Relaxed structures from a DFT study of CH3CH2C(O)CHCHCHCHCH adsorbed on Mo(110)

They can include metastable forms and reference structures, such as a clean host or a free molecule. Learned potentials proposed many of the starting structures, and made any amorphous part.

A slab (C8H10Mo64O), relaxed in rev-vdW-DF2 with the first 32 atoms held:
83
Lattice="10.9074 0 0 -3.6358 10.2836 0 0 0 25" pbc="T T F"
Mo 0 0 6
Mo 2.727 0 6
Mo 5.454 0 6
Mo 8.181 0 6
Mo -0.909 2.571 6
Mo 1.818 2.571 6
Mo 4.545 2.571 6
Mo 7.272 2.571 6
Mo -1.818 5.142 6
Mo 0.909 5.142 6
Mo 3.636 5.142 6
Mo 6.363 5.142 6
Mo -2.727 7.713 6
Mo 0 7.713 6
Mo 2.727 7.713 6
Mo 5.454 7.713 6
Mo 0.909 1.285 8.226
Mo 3.636 1.285 8.226
Mo 6.363 1.285 8.226
Mo 9.089 1.285 8.226
Mo 0 3.856 8.226
Mo 2.727 3.856 8.226
Mo 5.454 3.856 8.226
Mo 8.181 3.856 8.226
Mo -0.909 6.427 8.226
Mo 1.818 6.427 8.226
Mo 4.545 6.427 8.226
Mo 7.272 6.427 8.226
Mo -1.818 8.998 8.226
Mo 0.909 8.998 8.226
Mo 3.636 8.998 8.226
Mo 6.363 8.998 8.226
Mo 1.855 2.587 10.427
Mo 4.578 2.592 10.434
Mo 7.301 2.579 10.442
Mo 5.44 7.693 10.441
Mo 2.728 0.008 10.476
Mo 5.439 0.009 10.48
Mo 8.18 0.012 10.493
Mo 10.893 0.006 10.478
Mo -0.887 2.57 10.472
Mo 0.898 5.147 10.46
Mo 3.628 5.149 10.459
Mo 6.365 5.148 10.468
Mo 9.083 5.141 10.462
Mo -0.025 7.702 10.452
Mo 2.708 7.715 10.478
Mo 8.159 7.709 10.47
Mo 8.176 3.808 12.587
Mo -0.029 3.899 12.611
Mo 2.708 3.877 12.566
Mo 5.436 3.867 12.576
Mo -0.923 6.405 12.604
Mo 1.803 6.396 12.623
Mo 4.523 6.401 12.606
Mo 7.242 6.423 12.604
Mo -1.86 8.941 12.601
Mo 3.587 8.915 12.612
Mo 6.316 8.944 12.644
Mo 0.928 1.331 12.662
Mo 3.637 1.294 12.692
Mo 6.336 1.263 12.658
Mo 9.07 1.254 12.717
Mo 0.88 8.922 12.694
C 2.43 9.978 14.151
O 6.005 10.277 14.344
C 1.146 0.1 14.474
C 3.652 0.066 14.491
C 5.009 0.646 14.576
H -2.484 9.258 14.65
C -0.143 0.771 14.661
C 2.407 0.832 14.672
H -0.047 9.243 14.709
H 3.128 9.634 14.944
H 5.225 1.368 15.38
H 2.428 1.679 15.367
H 9.589 2.265 15.633
C -0.389 1.703 15.829
H 0.417 2.452 15.876
H 9.604 0.188 17.101
C 10.411 0.933 17.151
H 0.442 0.404 17.376
H 10.196 1.617 17.984

A slab (C8H10Mo64O), relaxed in rev-vdW-DF2 with the first 32 atoms held:
83
Lattice="10.9074 0 0 -3.6358 10.2836 0 0 0 25" pbc="T T F"
Mo 0 0 6
Mo 2.727 0 6
Mo 5.454 0 6
Mo 8.181 0 6
Mo -0.909 2.571 6
Mo 1.818 2.571 6
Mo 4.545 2.571 6
Mo 7.272 2.571 6
Mo -1.818 5.142 6
Mo 0.909 5.142 6
Mo 3.636 5.142 6
Mo 6.363 5.142 6
Mo -2.727 7.713 6
Mo 0 7.713 6
Mo 2.727 7.713 6
Mo 5.454 7.713 6
Mo 0.909 1.285 8.226
Mo 3.636 1.285 8.226
Mo 6.363 1.285 8.226
Mo 9.089 1.285 8.226
Mo 0 3.856 8.226
Mo 2.727 3.856 8.226
Mo 5.454 3.856 8.226
Mo 8.181 3.856 8.226
Mo -0.909 6.427 8.226
Mo 1.818 6.427 8.226
Mo 4.545 6.427 8.226
Mo 7.272 6.427 8.226
Mo -1.818 8.998 8.226
Mo 0.909 8.998 8.226
Mo 3.636 8.998 8.226
Mo 6.363 8.998 8.226
Mo 2.743 0.015 10.434
Mo 8.213 0.003 10.443
Mo 0.884 5.12 10.436
Mo 6.353 5.119 10.44
Mo 0.031 0.002 10.46
Mo 1.811 2.574 10.469
Mo 4.546 2.571 10.465
Mo 7.273 2.561 10.466
Mo 9.995 2.56 10.469
Mo -1.814 5.138 10.468
Mo 3.608 5.131 10.463
Mo -2.718 7.715 10.479
Mo -0.003 7.699 10.507
Mo 2.729 7.701 10.455
Mo 5.45 7.72 10.455
Mo 1.833 10.274 10.471
Mo 0.915 1.28 12.604
Mo 3.626 1.303 12.595
Mo 6.373 1.312 12.6
Mo 9.092 1.286 12.598
Mo 5.472 3.834 12.608
Mo 8.197 3.84 12.616
Mo -0.003 3.897 12.612
Mo 2.72 3.875 12.607
Mo 4.595 6.367 12.586
Mo 7.291 6.356 12.583
Mo 0.885 9.088 12.586
Mo -0.852 6.4 12.727
Mo 1.834 6.458 12.709
Mo -1.847 9.042 12.695
Mo 3.607 8.975 12.661
Mo 6.322 8.966 12.681
C 2.206 7.988 14.194
O -1.296 7.704 14.362
C 7.208 7.805 14.506
C 4.689 7.884 14.48
H 4.669 6.73 14.567
H 7.194 6.659 14.621
H 1.307 8.487 14.663
C -2.39 8.402 14.813
C 3.414 8.489 14.819
C 5.974 8.486 14.85
H 3.1 0.192 15.438
H 3.376 9.307 15.549
H 5.97 9.327 15.549
C -2.193 9.213 16.076
H -2.949 10.014 16.09
H -0.039 9.023 16.345
C -0.805 9.809 16.275
H -2.432 8.547 16.93
H 2.861 0.114 17.202

A slab (C8H10Mo64O), relaxed in rev-vdW-DF2 with the first 32 atoms held:
83
Lattice="10.9074 0 0 -3.6358 10.2836 0 0 0 25" pbc="T T F"
Mo 0 0 6
Mo 2.727 0 6
Mo 5.454 0 6
Mo 8.181 0 6
Mo -0.909 2.571 6
Mo 1.818 2.571 6
Mo 4.545 2.571 6
Mo 7.272 2.571 6
Mo -1.818 5.142 6
Mo 0.909 5.142 6
Mo 3.636 5.142 6
Mo 6.363 5.142 6
Mo -2.727 7.713 6
Mo 0 7.713 6
Mo 2.727 7.713 6
Mo 5.454 7.713 6
Mo 0.909 1.285 8.226
Mo 3.636 1.285 8.226
Mo 6.363 1.285 8.226
Mo 9.089 1.285 8.226
Mo 0 3.856 8.226
Mo 2.727 3.856 8.226
Mo 5.454 3.856 8.226
Mo 8.181 3.856 8.226
Mo -0.909 6.427 8.226
Mo 1.818 6.427 8.226
Mo 4.545 6.427 8.226
Mo 7.272 6.427 8.226
Mo -1.818 8.998 8.226
Mo 0.909 8.998 8.226
Mo 3.636 8.998 8.226
Mo 6.363 8.998 8.226
Mo -0.009 0.032 10.446
Mo 3.623 5.111 10.436
Mo -1.808 5.164 10.431
Mo 1.801 10.267 10.44
Mo -0.916 2.599 10.458
Mo 1.809 2.564 10.469
Mo 4.539 2.573 10.467
Mo 7.271 2.579 10.477
Mo 0.915 5.137 10.469
Mo 6.351 5.136 10.505
Mo 0 7.715 10.465
Mo 2.727 7.683 10.463
Mo 5.442 7.71 10.457
Mo 8.166 7.723 10.473
Mo -0.919 10.281 10.466
Mo 4.553 10.282 10.457
Mo 0.907 1.288 12.598
Mo 3.614 1.294 12.614
Mo 6.289 1.274 12.583
Mo -0.005 3.86 12.601
Mo 2.765 3.866 12.611
Mo -0.886 6.427 12.595
Mo 1.838 6.427 12.607
Mo 7.369 6.433 12.591
Mo -1.797 9.014 12.601
Mo 0.882 9.007 12.608
Mo 3.564 9.021 12.589
Mo 9.069 1.236 12.688
Mo 8.232 3.842 12.677
Mo 5.406 3.895 12.72
Mo 4.572 6.449 12.711
Mo 6.349 8.961 12.666
C 5.895 7.306 14.198
O 6.787 3.904 14.34
C 7.676 1.667 14.52
C 4.964 9.609 14.49
H 6.602 1.274 14.633
H 3.884 9.202 14.573
H 6.67 6.625 14.667
C 7.82 3.106 14.779
C 5.962 8.61 14.825
C 8.735 0.737 14.859
H 9.529 1.022 15.557
H 6.747 8.848 15.552
H 8.727 4.723 15.822
H 9.544 3.175 16.047
C 8.551 3.647 15.982
H 6.77 3.906 17.214
C 7.753 3.416 17.273
H 7.59 2.341 17.448
H 8.289 3.825 18.141

A slab (C8H10Mo64O), relaxed in rev-vdW-DF2 with the first 32 atoms held:
83
Lattice="10.9074 0 0 -3.6358 10.2836 0 0 0 25" pbc="T T F"
Mo 0 0 6
Mo 2.727 0 6
Mo 5.454 0 6
Mo 8.181 0 6
Mo -0.909 2.571 6
Mo 1.818 2.571 6
Mo 4.545 2.571 6
Mo 7.272 2.571 6
Mo -1.818 5.142 6
Mo 0.909 5.142 6
Mo 3.636 5.142 6
Mo 6.363 5.142 6
Mo -2.727 7.713 6
Mo 0 7.713 6
Mo 2.727 7.713 6
Mo 5.454 7.713 6
Mo 0.909 1.285 8.226
Mo 3.636 1.285 8.226
Mo 6.363 1.285 8.226
Mo 9.089 1.285 8.226
Mo 0 3.856 8.226
Mo 2.727 3.856 8.226
Mo 5.454 3.856 8.226
Mo 8.181 3.856 8.226
Mo -0.909 6.427 8.226
Mo 1.818 6.427 8.226
Mo 4.545 6.427 8.226
Mo 7.272 6.427 8.226
Mo -1.818 8.998 8.226
Mo 0.909 8.998 8.226
Mo 3.636 8.998 8.226
Mo 6.363 8.998 8.226
Mo 2.722 0.009 10.436
Mo 7.263 2.547 10.442
Mo 6.349 5.125 10.429
Mo 0.908 5.158 10.446
Mo 0.005 7.735 10.446
Mo 4.535 10.275 10.441
Mo 5.45 0.001 10.474
Mo 10.896 0.017 10.486
Mo -0.916 2.59 10.485
Mo 1.8 2.578 10.469
Mo 4.531 2.564 10.454
Mo 3.63 5.142 10.452
Mo 9.077 5.146 10.485
Mo -2.718 7.701 10.48
Mo 2.729 7.713 10.464
Mo 5.466 7.704 10.478
Mo 0.989 1.225 12.632
Mo 3.594 1.287 12.601
Mo 6.348 1.276 12.579
Mo 2.738 3.873 12.59
Mo 5.435 3.889 12.587
Mo 1.837 6.433 12.596
Mo 4.541 6.432 12.619
Mo -1.838 8.984 12.634
Mo 0.903 8.991 12.588
Mo 3.631 9.009 12.604
Mo 6.29 9.027 12.596
Mo 9.046 1.329 12.714
Mo 0.049 3.871 12.691
Mo 8.056 3.885 12.674
Mo -0.84 6.371 12.672
Mo 7.24 6.489 12.712
O -0.146 2.26 14.111
C -2.268 7.202 14.206
H -2.251 8.269 14.612
C -1.167 4.974 14.713
C 9.608 1.772 14.777
C 8.518 4.154 14.832
C 8.521 2.717 14.895
C -1.259 6.418 14.865
H -0.258 4.558 15.179
H 7.658 4.633 15.314
H 7.634 2.281 15.367
H 6.872 10.229 15.416
H -0.513 6.911 15.498
C 9.89 0.752 15.848
H 8.931 0.296 16.143
H 0.657 1.808 16.759
C -0.306 1.369 17.059
H 9.989 2.161 17.516
H -0.107 0.605 17.824

A slab (C8H10Mo64O), relaxed in rev-vdW-DF2 with the first 32 atoms held:
83
Lattice="10.9074 0 0 -3.6358 10.2836 0 0 0 25" pbc="T T F"
Mo 0 0 6
Mo 2.727 0 6
Mo 5.454 0 6
Mo 8.181 0 6
Mo -0.909 2.571 6
Mo 1.818 2.571 6
Mo 4.545 2.571 6
Mo 7.272 2.571 6
Mo -1.818 5.142 6
Mo 0.909 5.142 6
Mo 3.636 5.142 6
Mo 6.363 5.142 6
Mo -2.727 7.713 6
Mo 0 7.713 6
Mo 2.727 7.713 6
Mo 5.454 7.713 6
Mo 0.909 1.285 8.226
Mo 3.636 1.285 8.226
Mo 6.363 1.285 8.226
Mo 9.089 1.285 8.226
Mo 0 3.856 8.226
Mo 2.727 3.856 8.226
Mo 5.454 3.856 8.226
Mo 8.181 3.856 8.226
Mo -0.909 6.427 8.226
Mo 1.818 6.427 8.226
Mo 4.545 6.427 8.226
Mo 7.272 6.427 8.226
Mo -1.818 8.998 8.226
Mo 0.909 8.998 8.226
Mo 3.636 8.998 8.226
Mo 6.363 8.998 8.226
Mo 4.566 2.601 10.443
Mo 7.289 2.602 10.435
Mo -0.009 7.693 10.447
Mo 2.75 0.023 10.452
Mo 5.44 0.012 10.478
Mo 8.167 0.015 10.45
Mo -0.896 2.56 10.475
Mo 1.832 2.567 10.473
Mo 0.9 5.141 10.453
Mo 3.629 5.145 10.462
Mo 6.358 5.14 10.462
Mo 9.082 5.14 10.479
Mo 2.721 7.719 10.467
Mo 5.453 7.708 10.468
Mo 8.169 7.695 10.479
Mo -3.633 10.278 10.474
Mo 6.336 1.291 12.626
Mo 9.109 1.258 12.592
Mo -0.001 3.843 12.607
Mo 2.693 3.862 12.601
Mo 5.433 3.869 12.585
Mo 8.144 3.871 12.592
Mo -0.854 6.373 12.638
Mo 1.817 6.404 12.616
Mo 4.498 6.394 12.594
Mo -1.787 8.939 12.551
Mo 3.646 8.956 12.646
Mo 6.228 9.014 12.635
Mo 0.897 1.251 12.725
Mo 3.634 1.286 12.718
Mo 7.293 6.43 12.664
Mo 0.913 8.927 12.675
C 2.504 10.029 14.149
O 7.221 8.082 14.246
C 3.75 0.007 14.488
C -2.397 10.105 14.502
C 5.064 0.663 14.586
H 0.162 9.167 14.638
H 0.26 0.317 14.748
C 2.447 0.634 14.72
C -2.448 8.63 14.653
H 3.219 9.697 14.936
H -0.665 6.398 15.012
H 5.252 1.384 15.396
H 2.39 1.463 15.434
H 8.557 5.9 15.421
C -1.5 6.518 15.745
C -1.881 7.983 15.894
H -1.016 8.57 16.236
H -1.117 6.097 16.688
H -2.651 8.082 16.684
